Relaxed structures from a DFT study of MoOI3 adsorbed on Mo(110) precovered with 14.3 Si per nm²

They can include metastable forms and reference structures, such as a clean host or a free molecule. Learned potentials proposed many of the starting structures, and made any amorphous part.

A slab (I3Mo65OSi16), relaxed in rev-vdW-DF2 with the first 32 atoms held:
85
Lattice="10.9074 0 0 -3.6358 10.2836 0 0 0 25" pbc="T T F"
Mo 0 0 6
Mo 2.727 0 6
Mo 5.454 0 6
Mo 8.181 0 6
Mo -0.909 2.571 6
Mo 1.818 2.571 6
Mo 4.545 2.571 6
Mo 7.272 2.571 6
Mo -1.818 5.142 6
Mo 0.909 5.142 6
Mo 3.636 5.142 6
Mo 6.363 5.142 6
Mo -2.727 7.713 6
Mo 0 7.713 6
Mo 2.727 7.713 6
Mo 5.454 7.713 6
Mo 0.909 1.285 8.226
Mo 3.636 1.285 8.226
Mo 6.363 1.285 8.226
Mo 9.089 1.285 8.226
Mo 0 3.856 8.226
Mo 2.727 3.856 8.226
Mo 5.454 3.856 8.226
Mo 8.181 3.856 8.226
Mo -0.909 6.427 8.226
Mo 1.818 6.427 8.226
Mo 4.545 6.427 8.226
Mo 7.272 6.427 8.226
Mo -1.818 8.998 8.226
Mo 0.909 8.998 8.226
Mo 3.636 8.998 8.226
Mo 6.363 8.998 8.226
Mo 10.888 0.019 10.433
Mo 7.285 2.565 10.447
Mo 0.915 5.136 10.434
Mo 3.642 5.141 10.429
Mo 6.364 5.139 10.411
Mo -1.802 5.157 10.429
Mo -0.005 7.704 10.447
Mo 5.44 7.713 10.433
Mo 8.168 7.705 10.44
Mo 5.443 -0.001 10.489
Mo 8.173 0.001 10.49
Mo 1.832 2.558 10.467
Mo 4.533 2.571 10.486
Mo 9.995 2.573 10.457
Mo 2.729 7.739 10.459
Mo -0.9 10.278 10.479
Mo 0.922 1.288 12.646
Mo 6.37 1.292 12.62
Mo 2.691 3.891 12.64
Mo 8.19 3.905 12.576
Mo 1.823 6.425 12.62
Mo 4.593 6.386 12.616
Mo 7.282 6.441 12.636
Mo -1.84 9.025 12.617
Mo 6.338 8.99 12.589
Mo -0.025 3.828 12.711
Mo 5.487 3.845 12.685
Mo -0.928 6.44 12.681
Mo 0.883 8.954 12.688
Mo 9.117 1.278 12.811
Mo 3.619 8.949 12.799
Mo 3.654 1.311 12.892
Si 7.395 2.76 14.645
Si 1.868 10.242 14.647
Si 3.976 4.736 14.669
Si 1.012 5.198 14.702
Si 7.271 10.11 14.689
Si 7.962 0.332 14.802
Si 2.071 2.666 14.78
Si 6.601 7.779 14.784
Si -0.716 8.088 14.825
Si 2.384 0.139 14.864
Si -0.279 2.188 14.946
Si 5.029 2.519 14.903
Si -1.497 4.263 14.896
Si 3.99 7.051 14.94
Si 1.568 7.672 14.944
Si 8.546 6.451 14.971
O 5.331 7.61 15.886
Mo 3.292 8.951 16.266
I 1.022 10.153 17.464
I 8.663 0.492 17.682
I 3.228 7.34 18.47

A slab (I3Mo65OSi16), relaxed in rev-vdW-DF2 with the first 32 atoms held:
85
Lattice="10.9074 0 0 -3.6358 10.2836 0 0 0 25" pbc="T T F"
Mo 0 0 6
Mo 2.727 0 6
Mo 5.454 0 6
Mo 8.181 0 6
Mo -0.909 2.571 6
Mo 1.818 2.571 6
Mo 4.545 2.571 6
Mo 7.272 2.571 6
Mo -1.818 5.142 6
Mo 0.909 5.142 6
Mo 3.636 5.142 6
Mo 6.363 5.142 6
Mo -2.727 7.713 6
Mo 0 7.713 6
Mo 2.727 7.713 6
Mo 5.454 7.713 6
Mo 0.909 1.285 8.226
Mo 3.636 1.285 8.226
Mo 6.363 1.285 8.226
Mo 9.089 1.285 8.226
Mo 0 3.856 8.226
Mo 2.727 3.856 8.226
Mo 5.454 3.856 8.226
Mo 8.181 3.856 8.226
Mo -0.909 6.427 8.226
Mo 1.818 6.427 8.226
Mo 4.545 6.427 8.226
Mo 7.272 6.427 8.226
Mo -1.818 8.998 8.226
Mo 0.909 8.998 8.226
Mo 3.636 8.998 8.226
Mo 6.363 8.998 8.226
Mo -0.005 0.016 10.441
Mo 7.265 2.566 10.443
Mo 9.977 2.571 10.441
Mo 0.927 5.133 10.419
Mo 3.658 5.133 10.45
Mo 6.363 5.136 10.416
Mo -1.8 5.162 10.425
Mo 2.727 7.733 10.449
Mo 5.439 7.705 10.429
Mo 8.176 7.708 10.439
Mo 5.436 -0.001 10.482
Mo 8.171 0.006 10.47
Mo 1.827 2.564 10.474
Mo 4.532 2.565 10.511
Mo -0.011 7.71 10.453
Mo -0.899 10.28 10.506
Mo 0.884 1.311 12.646
Mo 6.372 1.252 12.621
Mo -0.041 3.858 12.632
Mo 8.147 3.887 12.566
Mo 1.83 6.413 12.593
Mo 7.305 6.444 12.622
Mo 4.62 6.462 12.634
Mo 6.366 9.014 12.554
Mo 2.692 3.887 12.685
Mo 5.468 3.869 12.748
Mo -0.925 6.4 12.66
Mo 0.884 8.934 12.719
Mo -1.831 9.017 12.734
Mo 3.619 8.961 12.747
Mo 9.096 1.283 12.79
Mo 3.609 1.292 12.862
Si 3.945 5.006 14.619
Si 5.292 0.041 14.685
Si 7.545 2.704 14.694
Si 1.109 5.024 14.669
Si 6.289 7.631 14.713
Si 5.147 2.481 14.763
Si 2.052 2.622 14.841
Si -1.512 4.5 14.762
Si 6.652 10.151 14.838
Si 1.77 0.17 14.938
Si 7.763 0.238 14.879
Si -0.341 2.35 14.871
Si 1.53 7.415 14.947
Si -0.617 8.245 14.916
Si -2.369 6.699 14.954
Si 3.925 7.431 14.98
O -0.902 9.509 16.048
Mo 3.626 1.272 16.229
I 4.184 3.944 17.189
I 5.438 0.268 18.103
I 1.551 1.462 18.124

A slab (I3Mo65OSi16), relaxed in rev-vdW-DF2 with the first 32 atoms held:
85
Lattice="10.9074 0 0 -3.6358 10.2836 0 0 0 25" pbc="T T F"
Mo 0 0 6
Mo 2.727 0 6
Mo 5.454 0 6
Mo 8.181 0 6
Mo -0.909 2.571 6
Mo 1.818 2.571 6
Mo 4.545 2.571 6
Mo 7.272 2.571 6
Mo -1.818 5.142 6
Mo 0.909 5.142 6
Mo 3.636 5.142 6
Mo 6.363 5.142 6
Mo -2.727 7.713 6
Mo 0 7.713 6
Mo 2.727 7.713 6
Mo 5.454 7.713 6
Mo 0.909 1.285 8.226
Mo 3.636 1.285 8.226
Mo 6.363 1.285 8.226
Mo 9.089 1.285 8.226
Mo 0 3.856 8.226
Mo 2.727 3.856 8.226
Mo 5.454 3.856 8.226
Mo 8.181 3.856 8.226
Mo -0.909 6.427 8.226
Mo 1.818 6.427 8.226
Mo 4.545 6.427 8.226
Mo 7.272 6.427 8.226
Mo -1.818 8.998 8.226
Mo 0.909 8.998 8.226
Mo 3.636 8.998 8.226
Mo 6.363 8.998 8.226
Mo -0.01 0.028 10.442
Mo 7.267 2.567 10.448
Mo -1.792 5.142 10.446
Mo 0.915 5.133 10.442
Mo 3.662 5.136 10.449
Mo 6.368 5.139 10.431
Mo -0.004 7.688 10.439
Mo 2.737 7.724 10.427
Mo 5.441 7.719 10.424
Mo 8.182 7.697 10.428
Mo 2.726 0.001 10.462
Mo 8.171 0.015 10.48
Mo 1.814 2.573 10.474
Mo 4.54 2.573 10.484
Mo 9.985 2.565 10.482
Mo 1.803 10.276 10.465
Mo 6.33 1.293 12.621
Mo 8.137 3.876 12.597
Mo 1.866 6.429 12.577
Mo 7.3 6.449 12.615
Mo 0.908 8.95 12.641
Mo -1.816 8.989 12.606
Mo 6.39 9.026 12.563
Mo 0.922 1.273 12.683
Mo 2.73 3.848 12.669
Mo 0.017 3.899 12.719
Mo -0.946 6.444 12.739
Mo 4.627 6.459 12.664
Mo 3.624 8.984 12.722
Mo 3.616 1.261 12.774
Mo 9.122 1.285 12.834
Mo 5.433 3.88 12.757
Si 7.391 2.623 14.602
Si 5.14 0.082 14.708
Si 7.556 0.138 14.728
Si 9.244 4.556 14.713
Si 1.288 5.07 14.699
Si 3.838 5.105 14.693
Si 6.267 7.599 14.664
Si 6.87 10.194 14.805
Si 2.057 0.056 14.87
Si -0.083 2.447 14.895
Si 2.286 2.459 14.945
Si 4.696 2.668 14.876
Si 1.501 7.582 14.869
Si -0.773 8.119 14.875
Si 8.399 6.615 15.147
Si 3.919 7.612 15.059
O -1.081 3.464 15.918
Mo 8.994 1.413 16.188
I 6.822 2.888 17.48
I 4.502 9.287 17.492
I -0.245 1.505 18.386

A slab (I3Mo65OSi16), relaxed in rev-vdW-DF2 with the first 32 atoms held:
85
Lattice="10.9074 0 0 -3.6358 10.2836 0 0 0 25" pbc="T T F"
Mo 0 0 6
Mo 2.727 0 6
Mo 5.454 0 6
Mo 8.181 0 6
Mo -0.909 2.571 6
Mo 1.818 2.571 6
Mo 4.545 2.571 6
Mo 7.272 2.571 6
Mo -1.818 5.142 6
Mo 0.909 5.142 6
Mo 3.636 5.142 6
Mo 6.363 5.142 6
Mo -2.727 7.713 6
Mo 0 7.713 6
Mo 2.727 7.713 6
Mo 5.454 7.713 6
Mo 0.909 1.285 8.226
Mo 3.636 1.285 8.226
Mo 6.363 1.285 8.226
Mo 9.089 1.285 8.226
Mo 0 3.856 8.226
Mo 2.727 3.856 8.226
Mo 5.454 3.856 8.226
Mo 8.181 3.856 8.226
Mo -0.909 6.427 8.226
Mo 1.818 6.427 8.226
Mo 4.545 6.427 8.226
Mo 7.272 6.427 8.226
Mo -1.818 8.998 8.226
Mo 0.909 8.998 8.226
Mo 3.636 8.998 8.226
Mo 6.363 8.998 8.226
Mo 1.827 2.564 10.44
Mo -1.812 5.132 10.396
Mo 0.925 5.141 10.449
Mo 6.362 5.13 10.425
Mo 0.011 7.712 10.422
Mo 5.43 7.74 10.437
Mo 8.162 7.713 10.42
Mo 2.731 -0.001 10.45
Mo 8.171 0.011 10.5
Mo 10.89 0.001 10.453
Mo 4.557 2.576 10.479
Mo 7.278 2.574 10.468
Mo 10 2.561 10.467
Mo 3.64 5.142 10.456
Mo 2.72 7.71 10.475
Mo 1.822 10.276 10.482
Mo -0.931 6.424 12.54
Mo 0.934 1.255 12.64
Mo 2.707 3.833 12.628
Mo 4.574 6.401 12.604
Mo 7.248 6.456 12.579
Mo -1.829 8.978 12.625
Mo 3.646 1.253 12.739
Mo 6.358 1.296 12.658
Mo 9.116 1.311 12.743
Mo 0.014 3.838 12.656
Mo 5.465 3.852 12.746
Mo 8.215 3.957 12.675
Mo 0.894 8.977 12.671
Mo 6.359 8.971 12.691
Mo 1.79 6.438 12.763
Mo 3.608 8.957 12.818
Si 7.342 2.68 14.622
Si 7.904 0.177 14.728
Si 3.803 5.08 14.658
Si 8.598 5.943 14.714
Si -0.293 7.521 14.68
Si 5.32 0.15 14.799
Si -0.011 1.776 14.85
Si 2.263 2.383 14.761
Si 1.287 4.783 14.791
Si -3.221 9.45 14.824
Si -0.788 9.984 14.821
Si 4.693 2.672 14.884
Si 6.656 7.391 14.947
Si -1.287 3.865 14.993
Si 4.292 7.434 14.985
Si 1.995 8.049 14.985
O -0.113 0.373 15.896
Mo 8.971 1.784 16.273
I 6.977 3.583 17.295
I 4.181 9.802 17.65
I -0.586 2.428 18.542
